Relaxed structures: Fm-3m Al(100) on Pmmn CuTe(001)

8 cells of Al(100) on 5 of CuTe(001), with [001] along [010]; the film is strained by +0.4% and +0.2% in the plane and −0.2% along its normal. The learned potential PET-MAD placed the film on the substrate, for up to three pairs of terminations. DFT then relaxed up to 6 Å on each side of the interface, with the rest of the substrate held and the rest of the film rigid, and the same atoms of each slab alone.

The strained slab of Fm-3m Al(100) alone (Al48), relaxed in r2SCAN+rVV10:
48
Lattice="0 3.9844 0 -15.9743 0 0 0 0 24" pbc="T T F"
Al -15.148 0.98 6.959
Al -11.154 0.98 6.959
Al -7.161 0.98 6.959
Al -3.167 0.98 6.959
Al -13.151 2.972 6.959
Al -9.157 2.972 6.959
Al -5.164 2.972 6.959
Al -1.17 2.972 6.959
Al -13.153 0.981 8.983
Al -9.159 0.981 8.983
Al -5.165 0.981 8.983
Al -1.172 0.981 8.983
Al -15.149 2.973 8.983
Al -11.156 2.973 8.983
Al -7.162 2.973 8.983
Al -3.169 2.973 8.983
Al -15.15 0.98 10.991
Al -11.157 0.98 10.991
Al -7.163 0.98 10.991
Al -3.17 0.98 10.991
Al -13.154 2.972 10.991
Al -9.16 2.972 10.991
Al -5.167 2.972 10.991
Al -1.173 2.972 10.991
Al -13.154 0.98 13.008
Al -9.161 0.98 13.008
Al -5.167 0.98 13.008
Al -1.174 0.98 13.008
Al -15.151 2.972 13.008
Al -11.158 2.972 13.008
Al -7.164 2.972 13.008
Al -3.17 2.972 13.008
Al -15.151 0.979 15.016
Al -11.158 0.979 15.016
Al -7.164 0.979 15.016
Al -3.17 0.979 15.016
Al -13.154 2.971 15.016
Al -9.161 2.971 15.016
Al -5.167 2.971 15.016
Al -1.174 2.971 15.016
Al -13.153 0.978 17.041
Al -9.16 0.978 17.041
Al -5.166 0.978 17.041
Al -1.172 0.978 17.041
Al -15.15 2.97 17.041
Al -11.156 2.97 17.041
Al -7.163 2.97 17.041
Al -3.169 2.97 17.041
